Relaxed structures: amorphous Ta73Ti17Si10 oxide

A learned potential made each cell by melting and quenching, and DFT then relaxed it at 0 K.

A cell of the glass, with its volume free (O71Si3Ta22Ti5), relaxed in r2SCAN+rVV10:
101
Lattice="10.8965 0 0 0 10.8965 0 0 0 10.8965" pbc="T T T"
O 6.267 10.021 0.037
O 5.56 2.829 0.064
O 6.997 7.415 0.077
O 10.792 3.494 0.364
Ta 10.737 10.148 0.483
O 9.258 5.729 0.619
Ta 1.362 4.641 0.665
O 3.868 8.985 0.734
O 3.265 5.503 0.81
O 3.571 0.7 0.987
O 0.885 0.76 1.049
Ti 7.89 8.882 0.954
O 8.871 10.413 1.042
O 8.028 3.068 1.141
Si 2.253 1.374 1.596
O 2.15 3.039 1.603
Ta 4.945 10.3 1.567
O 6.044 5.027 1.706
Ta 6.258 2.895 1.891
O 5.925 1.089 2.044
O 0.663 5.719 2.107
Ta 4.37 5.437 2.299
O 6.608 9.309 2.341
O 0.106 9.42 2.298
Ti 9.837 6.317 2.449
O 8.595 7.955 2.52
O 4.393 3.443 2.763
O 4.358 7.218 2.936
O 2.421 1.259 3.235
O 9.379 4.982 3.439
O 4.367 9.802 3.356
O 6.892 3.207 3.719
Ta 2.69 3.036 3.824
O 2.143 8.579 3.814
O 3.047 5.122 3.89
Si 3.735 8.42 3.872
Ta 7.604 9.116 4.014
O 9.392 2.1 4.08
Ta 0.361 9.228 4.1
O 0.923 3.628 4.225
O 10.499 7.399 4.301
O 6.731 10.813 4.383
O 9.328 9.903 4.451
O 6.824 7.535 4.741
O 0.609 0.132 4.948
Ta 10.038 3.716 4.887
O 5.2 4.909 5.269
Ti 9.806 0.896 5.42
O 4.051 7.741 5.386
O 3.349 2.644 5.481
Ta 6.453 3.552 5.484
O 8.203 4.374 5.644
Ta 3.5 5.942 5.607
O 5.806 1.781 5.773
O 1.662 6.247 5.863
Si 6.687 0.259 5.989
O 3.145 10.644 6.01
O 0.695 8.8 6.128
O 7.394 9.455 6.171
O 10.3 2.457 6.315
Ta 10.851 6.988 6.268
O 10.315 5.066 6.451
O 8.801 6.929 6.461
O 8.122 0.918 6.557
Ti 7.13 7.685 6.567
Ti 3.823 1.294 6.764
Ta 1.454 10.589 6.965
O 10.393 0.143 7.239
O 5.542 10.803 7.152
O 3.562 5.252 7.35
O 6.603 6.023 7.411
O 7.098 3.537 7.493
O 2.186 1.366 7.574
Ta 8.441 5.12 7.594
O 10.786 7.368 8.143
O 4.571 2.444 8.187
O 6.226 8.289 8.313
O 1.92 9.651 8.444
Ta 8.999 0.676 8.53
O 8.32 6.791 8.878
O 2.397 7.176 8.855
O 8.113 9.958 8.856
O 9.825 4.893 8.99
Ta 6.118 10.156 8.983
O 6.83 1.165 9.056
Ta 6.028 2.973 9.146
Ta 3.33 5.565 9.202
O 4.25 10.012 9.259
O 8.972 2.426 9.381
O 5.134 4.894 9.402
Ta 6.353 6.555 9.47
O 7.424 4.64 9.637
O 10.344 0.166 9.748
O 2.209 4.202 9.807
Ta 10.078 6.836 9.813
O 4.505 7.165 9.873
Ta 2.962 8.723 9.881
O 0.776 6.18 10.528
Ta 9.04 3.86 10.667
O 1.339 9.052 10.814
O 9.668 8.367 10.867

A cell of the glass, with its volume free (O71Si3Ta22Ti5), relaxed in r2SCAN+rVV10:
101
Lattice="11.0259 0 0 0 11.0259 0 0 0 11.0259" pbc="T T T"
O 8.712 5.785 0.3
O 10.431 7.922 0.268
Ta 0.892 9.115 0.355
O 3.725 1.625 0.518
O 3 4.642 0.513
O 2.412 10.569 0.499
Ta 5.699 1.391 0.627
Ti 10.383 1.437 0.556
O 9.568 3.116 0.602
O 2.013 6.999 0.633
O 1.101 2.125 0.811
O 0.149 5.121 0.939
Ta 4.831 4.668 1.11
Si 9.608 4.657 1.09
Ta 7.769 9.925 1.432
O 8.96 0.589 1.483
O 5.774 3.135 1.539
O 6.63 8.482 1.71
Ta 1.796 5.397 1.799
O 6.43 0.263 1.892
Ta 2.271 1.076 1.948
O 0.319 0.284 2.091
O 5.459 6.086 2.076
O 1.152 8.829 2.204
O 9.134 4.734 2.651
O 4.193 8.441 2.839
O 9.02 9.45 2.761
O 3.377 4.423 2.901
O 3.906 1.751 3.021
O 2.158 6.705 3.252
Ta 5.892 7.594 3.292
O 2.572 10.674 3.319
Ta 9.835 0.086 3.403
O 0.701 4.75 3.395
O 9.89 2.038 3.526
O 1.603 2.225 3.537
Ta 2.502 8.844 3.512
O 7.616 6.806 3.639
Ta 3.359 3.049 4.235
Ta 8.716 5.502 4.335
Ta 0.063 3.035 4.531
O 6.609 9.057 4.452
O 10.317 6.713 4.581
O 10.987 10.428 4.691
O 8.372 0.181 4.789
Ta 1.067 6.123 4.835
O 5.118 6.642 4.821
O 1.384 8.231 4.987
O 7.433 4.306 5.129
O 4.869 3.315 5.289
O 9.957 4.232 5.346
O 1.786 4.236 5.435
O 3.842 8.741 5.604
Ta 7.607 9.824 5.819
O 0.129 1.89 6.02
Si 4.184 7.17 6.016
O 2.79 6.33 6.115
O 2.846 2.116 6.192
O 9.012 8.681 6.21
Ti 0.788 9.678 6.18
O 4.903 0.693 6.316
O 8.593 6.096 6.433
O 2.237 10.708 6.533
O 0.398 5.909 6.791
Ti 7.822 4.415 6.91
Ti 4.415 10.079 6.856
Ta 4.715 2.469 7.089
O 6.186 9.613 7.06
Ta 1.438 1.407 7.319
Ta 9.972 7.233 7.278
O 0.497 8.347 7.327
O 6.615 2.56 7.433
Ta 2.062 4.853 7.514
O 4.843 7.162 7.486
O 3.84 4.225 7.649
O 10.961 10.913 7.588
O 8.253 0.178 7.882
O 6.551 5.151 7.926
O 1.258 3.259 8.027
O 8.916 3.365 8.03
O 3.797 9.988 8.564
Ta 7.993 1.882 8.711
O 9.449 8.678 8.725
O 4.186 1.733 8.776
O 9.672 6.31 8.914
Ti 9.81 10.519 8.919
O 1.77 0.853 9.125
O 2.004 5.966 9.057
Ta 5.614 6.349 9.069
O 7.02 7.36 9.657
O 9.542 1.269 9.756
O 1.821 8.546 9.806
Ta 3.434 0.255 9.892
Si 2.531 7.097 10.091
O 4.127 7.136 10.061
O 6.903 1.984 10.272
Ta 8.893 7.414 10.288
O 5.529 4.935 10.416
O 5.248 10.922 10.549
O 10.853 10.489 10.59
O 8.318 9.375 10.78

A cell of the glass, with its volume free (O71Si3Ta22Ti5), relaxed in r2SCAN+rVV10:
101
Lattice="11.2462 0 0 0 11.2462 0 0 0 11.2462" pbc="T T T"
O 6.152 1.254 0.12
O 4.345 3.245 0.109
Si 4.99 8.639 0.096
Ta 3.307 4.92 0.19
O 7.904 6.342 0.15
Ta 0.226 2.991 0.571
O 3.588 8.24 0.785
O 0.707 8.499 0.783
Ta 10.514 9.911 0.948
O 1.97 5.904 1.113
O 6.249 8.454 1.116
O 4.712 5.787 1.186
O 8.268 4.131 1.33
O 9.403 8.334 1.325
O 10.049 2.266 1.464
O 0.7 11.051 1.451
Ta 7.747 7.436 1.607
O 9.173 11.08 1.641
Ta 2.046 7.737 1.809
O 1.523 2.817 2.045
O 6.832 6.139 2.736
Ti 9.396 1.183 2.896
O 9.186 6.228 2.892
O 3.53 4.227 3.042
O 2.21 9.282 3.01
Ta 8.105 4.476 3.125
Ta 4.938 5.562 3.111
O 6.053 3.926 3.202
O 10.744 9.511 3.197
O 0.625 7.148 3.274
O 5.628 10.102 3.255
O 3.23 6.764 3.372
Ta 1.038 10.756 3.374
O 2.72 0.592 3.457
O 11.046 1.063 3.54
O 7.887 2.366 3.467
Ta 2.757 2.613 3.543
O 8.064 8.538 3.521
Ta 10.061 7.749 3.702
O 4.611 1.962 3.831
O 9.764 3.9 4.049
Ti 4.524 0.02 4.114
O 8.688 11.18 4.262
Ta 7.244 10.08 4.351
Ti 1.937 6.518 4.706
O 6.23 0.607 4.83
Ta 6.412 2.565 4.777
O 0.711 5.11 4.878
O 5.319 6.131 4.871
O 7.415 4.399 5.114
O 2.408 3.013 5.318
O 0.902 10.803 5.326
O 9.925 7.608 5.497
Ta 10.725 3.995 5.679
O 1.651 8.053 5.695
O 4.208 10.465 5.718
O 5.089 3.542 5.882
O 10.825 2.083 6.004
O 2.778 5.67 6.084
O 6.743 9.626 6.119
Ti 6.369 5.447 6.275
O 7.407 2.158 6.482
Ti 3.513 4.11 6.607
O 9.572 5.093 6.6
O 7.43 6.837 6.712
Ta 0.135 0.441 6.785
Si 5.266 9.857 6.822
O 4.785 8.4 7.304
O 9.655 0.063 7.436
O 4.788 5.606 7.52
Ta 9.166 6.781 7.512
Ta 1.151 8.244 7.475
O 0.455 3.932 7.67
O 6.913 4.39 7.778
O 0.556 9.928 7.823
O 1.381 1.261 7.926
O 11.118 7.01 7.883
O 8.987 8.668 8.086
O 5.371 10.842 8.096
O 3.122 3.358 8.209
Ta 7.394 2.709 8.285
Ta 4.297 7.067 8.582
O 2.558 7.837 8.635
Ta 1.375 2.939 8.862
Ta 8.965 10.314 8.942
O 7.827 0.752 9.018
O 5.636 2.071 9.138
O 8.863 5.949 9.139
O 8.962 3.286 9.212
Ta 6.11 0.014 9.829
O 3.55 5.759 9.855
O 5.321 7.721 10.017
O 7.384 9.843 9.978
O 0.262 1.96 10.259
O 10.215 10.238 10.329
O 6.842 3.791 10.468
O 1.804 3.836 10.623
Ta 8.635 4.653 10.627
Si 5.696 2.679 10.725
O 4.885 10.169 10.827
O 10.445 4.506 11.225

A cell of the glass, with its volume free (O71Si3Ta22Ti5), relaxed in r2SCAN+rVV10:
101
Lattice="11.1753 0 0 0 11.1753 0 0 0 11.1753" pbc="T T T"
Ta 5.468 3.538 0.079
Ta 10.852 1.386 0.33
O 2.724 7.233 0.282
O 4.529 9.187 0.487
O 5.073 5.329 0.827
O 3.26 0.195 0.899
Ta 4.563 7.129 0.994
O 8.666 5.014 1.182
O 5.996 0.273 1.32
O 8.308 1.016 1.337
O 10.319 2.87 1.305
O 9.745 9.415 1.344
Si 4.586 10.563 1.426
O 11.062 5.472 1.636
Ta 1.293 6.959 1.589
O 0.078 0.321 1.782
O 5.895 3.006 1.941
O 5.908 7.705 2.201
O 0.997 8.668 2.152
O 3.277 6.828 2.528
Ta 7.15 1.786 2.573
Ta 9.765 4.207 2.564
Ta 10.735 9.882 2.909
O 4.484 10.295 3.012
O 8.367 3.05 3.26
O 1.224 6.193 3.591
O 0.079 3.589 3.746
O 10.09 8.298 3.765
O 9.227 10.804 3.831
O 3.372 4.282 3.858
O 4.188 1.561 3.991
Ti 6.091 7.801 3.985
O 6.724 0.78 4.127
O 9.726 5.578 4.091
Ta 3.041 6.122 4.356
O 7.596 6.977 4.353
O 6.379 9.533 4.55
O 0.801 10.128 4.479
Si 3.66 2.918 4.707
O 4.773 6.799 4.724
Ta 4.864 11.09 4.808
Ta 0.179 4.919 5.046
Ta 9.272 7.341 5.19
Ta 7.972 10.658 5.241
O 3.487 9.933 5.334
O 2.301 2.469 5.531
O 4.849 3.401 5.714
O 2.422 7.672 5.65
Ti 1.801 9.613 5.84
O 1.961 5.261 5.886
O 11.078 6.796 5.937
O 8.752 9.086 5.922
O 8.597 0.885 6.348
O 10.261 4.276 6.426
O 6.215 10.939 6.433
O 4.104 0.832 6.557
O 8.699 6.491 6.83
O 7.046 4.382 7.195
Ta 1.536 6.864 7.205
O 1.67 10.972 7.182
Ta 2.407 1.689 7.285
Ta 5.238 3.858 7.502
O 4.346 5.596 7.5
O 0.796 8.64 7.497
Ta 8.812 4.808 7.668
O 3.248 3.267 8.011
O 10.48 11.171 7.975
Ta 5.322 0.278 8.148
Ta 9.029 1.136 8.197
O 5.684 2.151 8.184
O 0.866 2.382 8.236
O 0.889 5.4 8.225
O 9.131 2.955 8.315
O 4.608 9.596 8.353
O 2.857 7.331 8.582
O 7.393 0.318 8.735
O 3.354 0.84 8.929
Ta 0.527 10.05 8.922
Ti 4.013 5.851 9.261
Ta 1.274 3.9 9.404
O 8.964 5.507 9.372
O 5.382 4.49 9.509
Ti 3.788 8.765 9.672
O 2.198 9.539 9.75
O 10.309 9.269 9.907
O 5.462 0.14 10.121
O 2.721 4.878 10.128
O 0.852 0.305 10.225
O 4.939 7.212 10.163
O 9.373 1.017 10.261
O 10.94 4.357 10.33
Ti 2.75 1.132 10.649
O 6.911 2.466 10.697
Ta 7.221 0.487 10.832
O 7.868 9.88 10.826
O 1.357 2.458 10.983
O 3.974 2.539 11.016
Ta 9.86 5.872 11.099
O 0.189 7.092 11.136
O 8.741 7.435 11.09
Si 9.18 8.973 11.082

A cell of the glass, with its volume free (O71Si3Ta22Ti5), relaxed in r2SCAN+rVV10:
101
Lattice="10.9922 0 0 0 10.9922 0 0 0 10.9922" pbc="T T T"
Ti 4.882 9.773 0.049
O 2.961 4.179 0.06
O 7.869 9.66 0.06
O 8.337 3.445 0.249
O 3.401 1.406 0.543
O 5.435 3.078 0.514
O 8.806 7.259 0.818
O 3.375 9.315 1.145
Ta 5.821 1.264 1.346
Si 8.39 8.78 1.312
O 6.648 5.372 1.375
O 10.305 2.253 1.493
Ta 3.475 3.213 1.696
O 7.548 1.567 1.751
O 1.342 8.365 1.834
O 9.716 9.515 1.789
O 5.642 10.375 1.957
O 1.044 0.055 2.228
O 9.151 4.86 2.312
Ti 7.91 6.178 2.275
Ti 8.74 3.084 2.363
O 7.323 8.311 2.449
O 1.814 2.82 2.464
O 4.638 2.025 2.685
O 3.886 4.804 2.653
O 4.547 7.492 2.756
Ti 3.051 8.604 2.826
Ti 0.12 9.354 2.899
Ta 0.438 1.572 3.051
Si 3.987 6.15 3.554
O 7.913 10.441 3.75
O 7.523 3.161 3.754
O 2.463 6.772 3.769
Ta 6.184 9.609 3.775
O 9.893 2.56 3.895
O 7.384 5.974 3.948
O 10.707 7.849 3.92
O 4.07 9.895 3.953
O 10.427 10.833 4.074
O 1.743 9.277 4.218
O 1.599 1.27 4.643
O 4.831 5.947 4.896
Si 9.028 10.726 4.902
O 6.257 8.224 5.03
Ta 2.696 10.841 5.107
Ta 1.096 7.387 5.189
O 6.052 10.902 5.204
Ta 8.42 2.897 5.386
Ta 6.621 6.379 5.57
O 8.895 1.079 5.763
O 0.678 5.707 5.867
O 3.89 1.063 6.032
O 4.431 3.546 6.016
O 7.19 4.441 5.978
O 8.908 9.538 5.995
O 8.383 6.914 6.213
O 2.75 7.722 6.242
O 9.744 3.946 6.266
O 6.86 2.184 6.48
O 0.097 8.194 6.595
O 2.176 10.205 6.739
O 1.479 3.339 6.904
Ta 5.709 0.456 6.972
Ta 3.214 2.639 7.201
Ta 9.31 8.168 7.222
Ta 5.892 3.742 7.277
Ta 0.164 4.627 7.401
O 6.014 5.855 7.461
O 4.761 9.875 7.479
Ta 3.159 8.736 7.759
O 5.026 1.947 8.022
O 7.19 10.98 8.129
O 3.892 4.091 8.346
O 10.008 6.384 8.333
O 7.487 8.133 8.336
O 2.544 1.324 8.489
O 4.201 7.267 8.554
O 10.276 3.495 8.742
O 1.551 5.323 8.711
O 9.643 9.507 8.731
O 1.709 8.402 8.864
O 6.829 3.599 8.955
Ta 6.164 7.038 9.091
Ta 8.38 10.595 9.489
Ta 3.177 5.448 9.69
O 3.42 9.961 9.833
O 9.241 1.181 9.949
O 7.712 5.986 9.902
O 5.211 5.513 10.093
Ta 2.204 0.784 10.238
Ta 9.784 6.384 10.252
O 0.91 2.139 10.491
Ta 10.134 2.841 10.496
O 5.695 8.296 10.484
O 5.791 0.343 10.615
O 1.01 10.371 10.637
Ta 6.677 4.309 10.709
O 0.1 7.629 10.655
O 2.828 6.951 10.814
Ta 1.805 8.597 10.829
O 10.498 4.839 10.884

A cell of the glass, with its volume free (O71Si3Ta22Ti5), relaxed in r2SCAN+rVV10:
101
Lattice="11.1509 0 0 0 11.1509 0 0 0 11.1509" pbc="T T T"
O 8.892 8.372 0.084
O 1.34 4.51 0.209
O 1.2 1.53 0.334
Ta 6.334 4.346 0.336
O 2.715 7.326 0.266
O 10.931 9.874 0.314
O 7.196 6.3 0.385
O 8.106 3.895 0.515
O 5.927 8.985 0.498
Ta 1.396 8.947 0.575
Ta 2.905 5.531 0.75
O 4.909 5.73 0.991
O 5.717 0.662 1.211
O 9.853 2.224 1.224
O 3.367 2.331 1.2
O 2.232 10.385 1.24
O 9.746 5.713 1.306
Ta 5.963 7.438 1.445
O 8.573 10.637 1.931
O 5.796 3.424 1.968
Ta 1.915 1.131 2.064
Ta 9.254 3.93 2.146
O 0.885 7.974 2.133
Ti 4.827 1.958 2.226
O 7.39 7.965 2.511
Ta 9.608 0.979 2.602
O 2.586 5.198 2.556
O 0.278 0.516 2.809
O 4.614 7.633 2.803
O 3.497 0.374 2.93
O 10.955 4.196 2.851
O 7.916 4.909 3.213
O 1.84 2.606 3.337
Ta 8.531 9.246 3.316
O 8.853 2.448 3.472
O 9.88 7.996 3.592
Si 0.357 7.775 3.669
Ta 1.395 4.414 3.915
O 4.777 1.924 4.186
O 0.789 6.353 4.268
O 9.416 10.932 4.313
Ti 4.854 7.809 4.609
O 0.775 9.051 4.583
Ta 3.857 0.179 4.813
O 6.391 6.937 4.772
O 7.434 9.431 4.765
O 4.66 9.681 4.796
O 5.538 4.288 4.923
O 7.015 1.045 4.988
Ta 7.284 5.23 4.982
O 0.09 3.987 5.438
O 2.592 4.524 5.422
O 2.163 11.115 5.444
Ta 6.044 2.625 5.67
O 7.723 3.441 5.702
O 9.015 5.749 5.675
O 3.724 7.036 5.763
Ta 8.129 11.018 5.891
Ti 0.592 10.155 6.035
O 4.742 0.857 6.474
O 9.617 9.593 6.47
Ta 10.421 5.012 6.693
Ti 2.903 5.691 6.752
O 6.658 5.677 7.002
O 0.264 0.618 7.083
O 8.854 1.149 7.075
O 6.753 10.464 7.13
O 1.082 8.975 7.239
O 1.001 5.734 7.445
O 10.259 7.143 7.407
O 5.826 2.826 7.557
Si 9.302 8.473 7.599
Si 5.316 10.978 7.624
O 4.188 9.767 7.675
O 9.834 3.629 7.766
O 3.932 4.728 7.812
O 7.782 8.078 7.886
Ta 10.383 1.696 8.159
O 2.688 7.096 8.372
Ta 0.772 7.515 8.517
Ta 6.823 6.49 8.567
O 10.054 9.065 8.943
Ta 4.765 3.419 8.993
O 5.482 0.437 9.108
O 0.681 2.731 9.1
Ta 3.712 8.637 9.092
O 3.323 2.199 9.228
O 5.298 7.633 9.152
O 8.518 5.933 9.303
O 9.932 0.627 9.608
O 5.958 5.027 9.6
O 1.725 8.903 9.728
O 11.078 6.883 10.129
Ta 1.951 2.907 10.433
O 4.089 9.895 10.413
Ti 9.459 10.088 10.386
O 7.644 10.575 10.389
O 5.83 2.786 10.496
O 3.548 4.32 10.477
Ta 5.848 10.768 10.831
Ta 9.271 6.617 10.938
